Relaxed surfaces of ZnNTi3 (Pm-3m)

Miller indices refer to the conventional cell with roughly a = 4.1 Å. A slab's termination, or an adsorbate's site, needn't be the most stable one. Unless it was free, the lattice is the bulk crystal's, which may come from another functional.

A (100) slab (4 N, 12 Ti and 4 Zn atoms), relaxed in r2SCAN with the first 10 atoms held:
20
Lattice="4.086 0 0 0 4.086 0 0 0 29.0009" pbc="T T F"
Zn 0 0 11.436
Ti 2.043 2.043 11.436
Ti 2.043 0 13.479
Ti 0 2.043 13.479
N 2.043 2.043 13.479
Zn 0 0 15.522
Ti 2.043 2.043 15.522
Ti 2.043 0 17.565
Ti 0 2.043 17.565
N 2.043 2.043 17.565
Ti 2.043 2.043 7.407
Zn 0 0 7.55
Ti 2.043 0 9.351
Ti 0 2.043 9.351
N 2.043 2.043 9.426
Zn 0 0 19.615
Ti 2.043 2.043 19.613
Ti 2.043 0 21.528
Ti 0 2.043 21.528
N 2.043 2.043 21.802

A (111) slab (12 N, 36 Ti and 12 Zn atoms), relaxed in r2SCAN:
60
Lattice="5.7784 0 0 0 10.0085 0 0 0 28.8542" pbc="T T F"
N 0 10.005 7.586
Ti 1.466 0.865 8.418
Ti 4.312 0.865 8.418
Ti 0 8.305 8.423
Ti 2.889 3.339 8.515
Ti 1.427 5.841 8.504
Ti 4.351 5.841 8.504
Zn 0 3.362 8.619
Zn 2.889 8.312 8.632
N 2.889 1.682 9.672
N 0 6.66 9.693
Zn 0 0.002 10.878
Ti 2.889 0.011 10.862
Ti 1.455 2.493 10.899
Ti 4.324 2.493 10.899
Ti 0 5.017 10.92
Zn 2.889 5.004 10.859
Ti 1.431 7.498 10.895
Ti 4.348 7.498 10.895
N 0 3.33 12.078
N 2.889 8.347 12.059
Ti 0 1.665 13.247
Zn 2.889 1.667 13.249
Ti 1.448 4.171 13.247
Ti 4.331 4.171 13.247
Ti 2.889 6.673 13.238
Ti 1.443 9.179 13.233
Ti 4.336 9.179 13.233
Zn 0 6.674 13.261
N 2.889 5.01 14.428
N 0 10.003 14.426
Ti 1.442 0.833 15.607
Ti 4.337 0.833 15.607
Zn 0 3.338 15.605
Ti 2.889 3.34 15.607
Ti 1.446 5.833 15.621
Ti 4.332 5.833 15.621
Ti 0 8.34 15.616
Zn 2.889 8.339 15.593
N 2.889 1.674 16.776
N 0 6.666 16.795
Ti 2.889 9.996 17.934
Zn 0 0.001 17.995
Ti 1.434 2.511 17.955
Ti 4.344 2.511 17.955
Ti 0 4.993 17.993
Zn 2.889 5.002 17.976
Ti 1.459 7.514 17.959
Ti 4.32 7.514 17.959
N 0 3.322 19.182
N 2.889 8.353 19.161
Zn 2.889 1.643 20.235
Zn 0 6.701 20.222
Ti 0 1.665 20.34
Ti 1.462 9.172 20.35
Ti 4.317 9.172 20.35
Ti 1.423 4.139 20.436
Ti 4.355 4.139 20.436
Ti 2.889 6.708 20.431
N 2.889 5.008 21.269

A (110) slab (5 N, 15 Ti and 5 Zn atoms), relaxed in r2SCAN:
25
Lattice="4.086 0 0 0 5.7784 0 0 0 29.1461" pbc="T T F"
Ti 2.043 1.633 7.732
N 2.043 5.743 8.669
Ti 0 5.696 8.836
Zn 0 2.717 8.983
Ti 2.043 4.216 10.037
Ti 2.043 1.324 10.365
Zn 0 0.005 11.686
N 2.043 2.923 11.667
Ti 0 2.954 11.719
Ti 2.043 4.412 13.083
Ti 2.043 1.531 13.174
Ti 0 0.043 14.573
N 2.043 0.035 14.573
Zn 0 2.947 14.573
Ti 2.043 1.531 15.972
Ti 2.043 4.412 16.063
Ti 0 2.954 17.427
Zn 0 0.005 17.46
N 2.043 2.923 17.479
Ti 2.043 1.324 18.781
Ti 2.043 4.216 19.109
Zn 0 2.717 20.163
Ti 0 5.696 20.31
N 2.043 5.743 20.477
Ti 2.043 1.633 21.414

A (111) slab (6 N, 18 Ti and 6 Zn atoms), relaxed in r2SCAN with the first 10 atoms held:
30
Lattice="5.7784 0 0 2.8892 5.0043 0 0 0 27.6747" pbc="T T F"
N 2.889 1.668 12.068
Ti 1.445 0.834 13.248
Ti 4.334 0.834 13.248
Ti 2.889 3.336 13.248
Zn 5.778 3.336 13.248
N 0 0 14.427
Zn 2.889 1.668 15.607
Ti 5.778 1.668 15.607
Ti 4.334 4.17 15.607
Ti 7.223 4.17 15.607
N 0 0 7.578
Ti 5.778 1.687 8.437
Ti 4.35 4.161 8.437
Ti 7.207 4.161 8.437
Zn 2.889 1.668 8.663
N 5.778 3.336 9.674
Zn 0 0 10.886
Ti 4.348 2.51 10.894
Ti 7.209 2.51 10.894
Ti 5.778 4.988 10.894
N 5.778 3.336 16.782
Zn 0 0 18
Ti 2.889 0.01 17.954
Ti 1.453 2.497 17.954
Ti 4.325 2.497 17.954
N 2.889 1.668 19.157
Zn 5.778 3.336 20.264
Ti 1.465 0.846 20.35
Ti 4.313 0.846 20.35
Ti 2.889 3.313 20.35

A (221) slab (16 N, 48 Ti and 16 Zn atoms), relaxed in r2SCAN:
80
Lattice="5.7784 0 0 0 17.3353 0 0 0 25.5959" pbc="T T F"
N 2.931 5.864 7.594
Ti 4.038 1.326 7.809
Ti 1.114 10.021 7.774
Ti 2.96 7.716 7.942
Zn 3.014 16.2 8.145
Zn 0.125 7.589 8.184
Ti 0.05 16.331 8.156
N 5.753 0.946 8.634
Ti 1.475 5.234 8.641
Ti 4.401 5.163 8.582
N 2.827 9.641 8.599
Ti 1.514 13.842 8.663
Ti 4.38 13.894 8.733
Ti 0.068 2.817 9.405
Ti 2.937 11.486 9.412
Zn 2.93 2.95 9.543
Zn 0.024 11.614 9.528
Ti 1.589 0.515 9.843
Ti 4.434 9.189 9.859
N 0.021 4.775 10.034
N 2.91 13.454 10.064
Ti 1.555 9.062 10.209
Ti 4.483 0.395 10.257
Zn 2.876 6.705 10.733
Zn 5.777 15.329 10.722
Ti 5.72 6.694 10.774
Ti 2.859 15.374 10.793
Ti 1.434 4.342 11.447
Ti 4.349 4.334 11.439
N 5.728 8.65 11.411
Ti 1.446 12.996 11.44
N 2.846 17.326 11.422
Ti 4.306 12.972 11.467
Ti 2.854 1.908 12.146
Zn 5.767 1.956 12.122
Zn 2.872 10.6 12.116
Ti 5.754 10.568 12.136
Ti 4.179 8.226 12.691
Ti 1.26 16.892 12.653
N 2.894 3.861 12.793
N 0.004 12.511 12.803
Ti 1.29 8.147 12.905
Ti 4.149 16.815 12.943
Ti 5.743 14.464 13.45
Ti 2.865 5.805 13.46
Zn 5.761 5.773 13.479
Zn 2.877 14.417 13.474
Ti 1.417 3.4 14.129
Ti 4.323 12.03 14.149
Ti 4.335 3.376 14.156
N 2.839 7.722 14.185
Ti 1.459 12.038 14.157
N 5.735 16.382 14.174
Ti 5.749 0.999 14.803
Ti 2.831 9.678 14.822
Zn 2.888 1.043 14.874
Zn 5.765 9.667 14.863
Ti 1.594 15.977 15.339
Ti 4.444 7.31 15.387
N 0.02 2.918 15.532
N 2.91 11.597 15.561
Ti 1.545 7.183 15.737
Ti 4.479 15.857 15.753
Zn 2.913 4.758 16.068
Zn 0.041 13.422 16.053
Ti 0.047 4.886 16.184
Ti 2.957 13.555 16.191
Ti 1.491 2.478 16.863
Ti 4.403 2.53 16.932
N 5.716 6.732 16.997
Ti 4.364 11.138 16.955
Ti 1.512 11.209 17.014
N 2.864 15.426 16.962
Ti 2.94 0.041 17.44
Zn 3.014 8.783 17.412
Zn 0.125 0.172 17.45
Ti 0.071 8.656 17.654
Ti 4.003 6.351 17.822
Ti 1.148 15.047 17.787
N 0.042 10.509 18.002

A (211) slab (7 N, 21 Ti and 7 Zn atoms), relaxed in r2SCAN with the first 15 atoms held:
35
Lattice="5.7784 0 0 0 7.0771 0 0 0 25.5426" pbc="T T F"
Ti 1.445 2.359 10.686
Ti 4.334 2.359 10.686
N 0 1.18 11.52
Zn 0 4.718 11.52
Ti 2.889 4.718 11.52
Ti 1.445 0 12.354
Ti 4.334 0 12.354
Ti 0 2.359 13.188
Zn 2.889 2.359 13.188
N 2.889 5.898 13.188
Ti 1.445 4.718 14.022
Ti 4.334 4.718 14.022
Zn 0 0 14.856
Ti 2.889 0 14.856
N 0 3.539 14.856
Ti 1.464 0.222 7.681
Ti 4.315 0.222 7.681
Ti 2.889 2.599 8.045
N 0 5.943 8.057
Zn 0 2.379 8.323
Ti 1.41 4.785 8.967
Ti 4.369 4.785 8.967
N 2.889 3.56 9.811
Zn 2.889 0.017 9.936
Ti 0 6.974 9.942
Ti 1.456 2.345 15.674
Ti 4.323 2.345 15.674
Zn 2.889 4.717 16.424
N 2.889 1.136 16.529
Ti 0 4.616 16.642
Ti 1.473 7.038 17.464
Ti 4.305 7.038 17.464
Zn 0 2.169 17.956
Ti 2.889 2.399 18.039
N 0 5.959 17.963

A (311) slab (18 N, 54 Ti and 18 Zn atoms), relaxed in r2SCAN:
90
Lattice="10.0085 0 0 -3.3362 11.0648 0 0 0 25.7877" pbc="T T F"
N 4.854 10.518 7.562
Ti 0.736 3.244 8.118
Ti -0.925 8.773 8.11
Zn 1.821 0.558 8.2
Ti 6.845 0.595 8.226
Zn 0.127 6.065 8.199
Ti 4.359 8.822 8.219
Ti 5.967 3.347 8.284
Ti 5.149 6.036 8.279
N 5.051 1.543 8.468
N 3.389 7.038 8.454
Ti 1.719 8.031 9.039
Ti 0.879 10.85 9.044
Ti 6.069 10.883 9.032
Ti 3.4 2.559 9.057
Ti 2.572 5.285 9.057
Ti 7.709 5.344 9.12
Zn 8.348 2.55 9.313
Zn 6.696 8.021 9.3
N 1.729 3.544 9.792
N 0.079 9.072 9.772
Ti 0.882 1.78 10.449
Ti -1.617 10.058 10.446
Ti 5.735 1.735 10.5
Ti 0.041 4.528 10.465
Zn 5.016 4.528 10.498
Ti -0.806 7.324 10.463
Ti 4.076 7.256 10.484
Zn 3.323 10.057 10.456
N 0.012 0.003 11.009
N 8.339 5.533 11.042
Ti 8.327 0.985 11.608
Ti 2.542 3.776 11.632
Ti 0.867 9.322 11.616
Ti 5.819 9.312 11.598
Zn 3.327 1.005 11.668
Ti 7.486 3.782 11.662
Zn 1.667 6.536 11.651
Ti 6.663 6.521 11.653
N 6.696 2.013 12.293
N 5.021 7.556 12.281
Ti 0.834 0.251 12.894
Ti 5.838 0.251 12.894
Zn 0.002 3.01 12.895
Ti 5.009 3.011 12.918
Ti -0.834 5.784 12.894
Ti 4.17 5.784 12.894
Zn -1.67 8.558 12.893
Ti 3.332 8.557 12.87
N 3.319 4.012 13.506
N 1.644 9.555 13.495
Ti 1.678 5.047 14.134
Zn 6.674 5.032 14.137
Ti 0.854 7.785 14.125
Zn 5.014 10.563 14.119
Ti 7.474 2.246 14.172
Ti 2.522 2.256 14.19
Ti 5.798 7.791 14.156
Ti 0.014 10.583 14.179
N 0.002 6.035 14.746
N 1.656 0.5 14.779
Ti -0.051 1.51 15.342
Zn 5.017 1.511 15.332
Ti -0.862 4.244 15.325
Ti 4.264 4.311 15.303
Ti -1.709 7.04 15.322
Zn 3.324 7.04 15.29
Ti -2.55 9.787 15.339
Ti 2.605 9.832 15.287
N 8.262 2.496 16.016
N 6.612 8.024 15.995
Zn 1.644 3.547 16.487
Zn -0.007 9.018 16.474
Ti 7.462 0.717 16.744
Ti 6.621 3.537 16.749
Ti 0.631 6.224 16.668
Ti 5.769 6.283 16.731
Ti 4.94 9.009 16.73
Ti 2.272 0.685 16.755
N 4.952 4.53 17.334
N 3.289 10.024 17.32
Ti 3.191 5.532 17.508
Ti 2.373 8.221 17.503
Ti 3.982 2.746 17.569
Zn 8.214 5.503 17.589
Ti 1.496 10.973 17.561
Zn 6.52 11.009 17.588
Ti -0.743 2.794 17.678
Ti -2.404 8.323 17.669
N 3.487 1.05 18.226

A (211) slab (14 N, 42 Ti and 14 Zn atoms), relaxed in r2SCAN:
70
Lattice="5.7784 0 0 0 14.1542 0 0 0 26.3766" pbc="T T F"
Ti 1.463 0.27 7.75
Ti 4.315 0.27 7.75
Ti 2.889 2.632 7.989
N 0 13.046 8.099
Zn 0 2.428 8.304
Ti 2.889 9.398 8.341
N 0 5.878 8.369
Zn 0 9.627 8.407
Ti 1.461 4.812 8.939
Ti 4.317 4.812 8.939
Ti 1.451 11.843 8.854
Ti 4.328 11.843 8.854
Ti 0 7.218 9.698
N 2.889 3.556 9.78
N 2.889 10.699 9.826
Zn 2.889 7.092 9.942
Zn 2.889 0.009 9.991
Ti 0 14.02 10.005
Ti 1.456 2.332 10.624
Ti 4.322 2.332 10.624
Ti 1.455 9.481 10.692
Ti 4.323 9.481 10.692
N 0 1.195 11.533
Zn 0 4.712 11.478
Ti 2.889 4.706 11.481
N 0 8.266 11.493
Zn 0 11.774 11.549
Ti 2.889 11.852 11.492
Ti 1.429 7.071 12.331
Ti 4.349 7.071 12.331
Ti 1.436 0.021 12.432
Ti 4.342 0.021 12.432
Ti 0 2.359 13.188
Zn 2.889 2.359 13.188
N 2.889 5.91 13.159
Ti 0 9.436 13.188
Zn 2.889 9.436 13.188
N 2.889 12.963 13.217
Ti 1.436 4.697 13.945
Ti 4.342 4.697 13.945
Ti 1.429 11.801 14.046
Ti 4.349 11.801 14.046
N 0 3.523 14.844
Zn 0 7.098 14.828
Zn 0 0.006 14.899
Ti 2.889 0.012 14.895
Ti 2.889 7.021 14.885
N 0 10.606 14.884
Ti 1.455 9.391 15.685
Ti 4.323 9.391 15.685
Ti 1.456 2.386 15.753
Ti 4.322 2.386 15.753
Zn 2.889 4.709 16.386
Ti 0 4.853 16.371
Zn 2.889 11.78 16.434
N 2.889 1.162 16.596
N 2.889 8.173 16.551
Ti 0 11.655 16.679
Ti 1.461 14.06 17.437
Ti 4.317 14.06 17.437
Ti 1.451 7.029 17.523
Ti 4.328 7.029 17.523
Zn 0 9.245 17.97
Ti 2.889 9.474 18.035
N 0 12.994 18.008
Zn 0 2.29 18.073
N 0 5.826 18.278
Ti 2.889 2.086 18.388
Ti 1.463 4.448 18.626
Ti 4.315 4.448 18.626

A (221) slab (8 N, 24 Ti and 8 Zn atoms), relaxed in r2SCAN with the first 15 atoms held:
40
Lattice="5.7784 0 0 2.8892 8.6676 0 0 0 24.9149" pbc="T T F"
Zn 2.889 6.741 10.755
Ti 5.778 6.741 10.755
N 2.889 0 11.436
Ti 1.445 4.334 11.436
Ti 4.334 4.334 11.436
Ti 2.889 1.926 12.117
Zn 5.778 1.926 12.117
N 2.889 3.852 12.798
Ti 4.334 8.186 12.798
Ti 7.223 8.186 12.798
Ti 2.889 5.778 13.479
Zn 5.778 5.778 13.479
Ti 1.445 3.371 14.16
Ti 4.334 3.371 14.16
N 2.889 7.705 14.16
Ti 1.396 1.531 7.486
Ti 4.382 1.531 7.486
N 2.889 5.871 7.552
Ti 2.889 7.737 7.894
Zn 5.778 7.843 8.074
Ti 4.333 5.215 8.592
Ti 7.224 5.215 8.592
N 5.778 0.951 8.755
Zn 2.889 2.886 9.434
Ti 5.778 2.874 9.525
N 5.778 4.838 10.023
Ti 1.435 0.457 10.086
Ti 4.343 0.457 10.086
Ti 5.778 0.986 14.775
Zn 2.889 0.954 14.865
N 5.778 2.912 15.547
Ti 4.294 7.163 15.573
Ti 7.262 7.163 15.573
Zn 2.889 4.736 16.128
Ti 5.778 4.82 16.365
Ti 1.45 2.378 16.862
Ti 4.328 2.378 16.862
N 5.778 6.767 16.851
Zn 5.778 0.106 17.37
Ti 5.778 8.551 17.553

A (311) slab (9 N, 27 Ti and 9 Zn atoms), relaxed in r2SCAN with the first 20 atoms held:
45
Lattice="5.7784 0 0 2.8892 9.5824 0 0 0 26.4037" pbc="T T F"
Ti 2.889 1.742 11.046
Zn 5.778 1.742 11.046
Ti 4.334 6.533 11.046
Ti 7.223 6.533 11.046
N 5.778 5.227 11.662
Ti 1.445 3.92 12.278
Ti 4.334 3.92 12.278
Ti 2.889 8.711 12.278
Zn 5.778 8.711 12.278
N 2.889 2.613 12.894
Ti 1.445 1.307 13.51
Ti 4.334 1.307 13.51
Zn 2.889 6.098 13.51
Ti 5.778 6.098 13.51
N 0 0 14.126
Ti 2.889 3.485 14.742
Zn 5.778 3.485 14.742
Ti 4.334 8.276 14.742
Ti 7.223 8.276 14.742
N 5.778 6.969 15.358
Ti 2.889 0.015 7.468
Zn 5.778 0.116 7.602
Ti 1.453 2.207 8.57
Ti 4.325 2.207 8.57
Ti 2.889 6.912 8.677
Zn 5.778 7.091 8.787
N 2.889 0.915 9.223
Zn 2.889 4.354 9.833
Ti 5.778 4.429 9.758
Ti 4.335 9.158 9.822
Ti 7.222 9.158 9.822
N 2.889 7.852 10.444
Zn 2.889 0.889 15.913
Ti 5.778 0.961 15.924
Ti 4.317 5.609 16.014
Ti 7.239 5.609 16.014
N 2.889 4.367 16.72
Ti 1.425 2.981 17.089
Ti 4.353 2.981 17.089
Zn 2.889 7.916 17.068
Ti 5.778 7.678 17.278
N 5.778 1.804 17.989
Ti 1.433 0.371 18.207
Ti 4.346 0.371 18.207
N 5.778 8.882 18.785

A (320) slab (10 N, 30 Ti and 10 Zn atoms), relaxed in r2SCAN with the first 20 atoms held:
50
Lattice="4.086 0 0 0 14.7322 0 0 0 26.599" pbc="T T F"
Ti 2.043 6.233 11.316
Zn 0 13.599 11.316
Ti 0 1.7 11.883
N 2.043 1.7 11.883
Ti 2.043 9.066 11.883
Zn 0 4.533 12.45
Ti 2.043 11.899 12.45
Ti 2.043 0 13.016
Ti 0 7.366 13.016
N 2.043 7.366 13.016
Ti 2.043 2.833 13.583
Zn 0 10.199 13.583
Ti 2.043 5.666 14.149
Ti 0 13.032 14.149
N 2.043 13.032 14.149
Zn 0 1.133 14.716
Ti 2.043 8.499 14.716
Ti 0 3.966 15.283
N 2.043 3.966 15.283
Ti 2.043 11.332 15.283
Ti 2.043 1.14 7.61
Ti 2.043 4.17 7.897
N 2.043 14.092 8.346
Ti 2.043 6.621 8.37
Ti 0 14.279 8.657
Zn 0 2.323 9.006
Ti 2.043 9.474 9.237
N 2.043 5.1 9.641
Ti 0 5.083 9.71
Ti 2.043 12.566 9.65
Zn 0 7.909 10.124
Ti 2.043 0.533 10.2
Ti 2.043 3.38 10.705
N 2.043 10.781 10.703
Ti 0 10.761 10.797
Zn 0 6.798 15.873
Ti 2.043 14.061 15.956
N 2.043 9.608 16.409
Ti 0 9.679 16.383
Ti 2.043 2.265 16.517
Zn 0 12.42 16.867
Ti 2.043 5.048 17.07
N 2.043 0.565 17.544
Ti 0 0.438 17.631
Ti 2.043 7.989 17.686
Zn 0 3.45 17.896
Ti 2.043 10.868 17.98
N 2.043 6.259 18.667
Ti 0 6.216 18.764
Zn 0 9.107 18.964
